Relaxed crystal structures

LaRh3 (R-3m), relaxed in PBE:
{"group": "R-3m", "cell": {"a": 5.353, "c": 26.723}, "sites": [["La", "3a", 0, 0, 0], ["La", "6c", 0, 0, 0.1384], ["Rh", "3b", 0, 0, 0.5], ["Rh", "6c", 0, 0, 0.3325], ["Rh", "18h", 0.1673, 0.8327, 0.2524]]}

NbBe3 (R-3m), relaxed in PBE:
{"group": "R-3m", "cell": {"a": 4.561, "c": 21.033}, "sites": [["Nb", "3a", 0, 0, 0], ["Nb", "6c", 0, 0, 0.1401], ["Be", "3b", 0, 0, 0.5], ["Be", "6c", 0, 0, 0.3344], ["Be", "18h", 0.1639, 0.8361, 0.2522]]}

CeIr2 (Fd-3m), no spin, relaxed in PBE:
{"group": "Fd-3m", "origin": 2, "cell": {"a": 7.623}, "sites": [["Ce", "8a", 0.125, 0.125, 0.125], ["Ir", "16d", 0.5, 0.5, 0.5]]}

Hf3Co7B2 (R-3m), relaxed in PBE:
{"group": "R-3m", "cell": {"a": 4.873, "c": 20.797}, "sites": [["Hf", "3a", 0, 0, 0], ["Hf", "6c", 0, 0, 0.1433], ["Co", "3b", 0, 0, 0.5], ["B", "6c", 0, 0, 0.3331], ["Co", "18h", 0.168, 0.832, 0.2627]]}

Ta3Co7B2 (R-3m), relaxed in PBE:
{"group": "R-3m", "cell": {"a": 4.807, "c": 20.282}, "sites": [["Ta", "3a", 0, 0, 0], ["Ta", "6c", 0, 0, 0.1407], ["Co", "3b", 0, 0, 0.5], ["B", "6c", 0, 0, 0.334], ["Co", "18h", 0.1667, 0.8333, 0.2618]]}

TaBe3 (R-3m), relaxed in PBE:
{"group": "R-3m", "cell": {"a": 4.554, "c": 20.93}, "sites": [["Ta", "3a", 0, 0, 0], ["Ta", "6c", 0, 0, 0.1402], ["Be", "3b", 0, 0, 0.5], ["Be", "6c", 0, 0, 0.3345], ["Be", "18h", 0.1635, 0.8365, 0.2523]]}

Ta3Ir2Be7 (R-3m), relaxed in PBE:
{"group": "R-3m", "cell": {"a": 4.774, "c": 21.832}, "sites": [["Ta", "3a", 0, 0, 0], ["Ta", "6c", 0, 0, 0.146], ["Be", "3b", 0, 0, 0.5], ["Ir", "6c", 0, 0, 0.3385], ["Be", "18h", 0.1591, 0.8409, 0.2464]]}

TiBe3 (R-3m), relaxed in PBE:
{"group": "R-3m", "cell": {"a": 4.476, "c": 21.208}, "sites": [["Ti", "3a", 0, 0, 0], ["Ti", "6c", 0, 0, 0.1425], ["Be", "3b", 0, 0, 0.5], ["Be", "6c", 0, 0, 0.334], ["Be", "18h", 0.1655, 0.8345, 0.2522]]}

Lu3Os7B2 (R-3m), relaxed in PBE:
{"group": "R-3m", "cell": {"a": 5.391, "c": 22.206}, "sites": [["Lu", "3a", 0, 0, 0], ["Lu", "6c", 0, 0, 0.1415], ["Os", "3b", 0, 0, 0.5], ["B", "6c", 0, 0, 0.3366], ["Os", "18h", 0.1628, 0.8372, 0.2623]]}

Lu3Ir7B2 (R-3m), no spin, relaxed in PBE:
{"group": "R-3m", "cell": {"a": 5.376, "c": 22.434}, "sites": [["Lu", "3a", 0, 0, 0], ["Lu", "6c", 0, 0, 0.1437], ["Ir", "3b", 0, 0, 0.5], ["B", "6c", 0, 0, 0.3361], ["Ir", "18h", 0.1657, 0.8343, 0.2635]]}

Hf3Co7Be2 (R-3m), relaxed in PBE:
{"group": "R-3m", "cell": {"a": 4.855, "c": 21.875}, "sites": [["Hf", "3a", 0, 0, 0], ["Hf", "6c", 0, 0, 0.1406], ["Co", "3b", 0, 0, 0.5], ["Be", "6c", 0, 0, 0.3346], ["Co", "18h", 0.1652, 0.8348, 0.2546]]}

Ti3Co7B2 (R-3m), relaxed in PBE:
{"group": "R-3m", "cell": {"a": 4.77, "c": 20.2}, "sites": [["Ti", "3a", 0, 0, 0], ["Ti", "6c", 0, 0, 0.1427], ["Co", "3b", 0, 0, 0.5], ["B", "6c", 0, 0, 0.334], ["Co", "18h", 0.1662, 0.8338, 0.261]]}
